Relaxed crystal structures

SrNi2 (Fd-3m), relaxed in PBE:
{"group": "Fd-3m", "origin": 2, "cell": {"a": 7.438}, "sites": [["Sr", "8a", 0.125, 0.125, 0.125], ["Ni", "16d", 0.5, 0.5, 0.5]]}

BaCu2 (Fd-3m), relaxed in PBE:
{"group": "Fd-3m", "origin": 2, "cell": {"a": 8.04}, "sites": [["Ba", "8a", 0.125, 0.125, 0.125], ["Cu", "16d", 0.5, 0.5, 0.5]]}
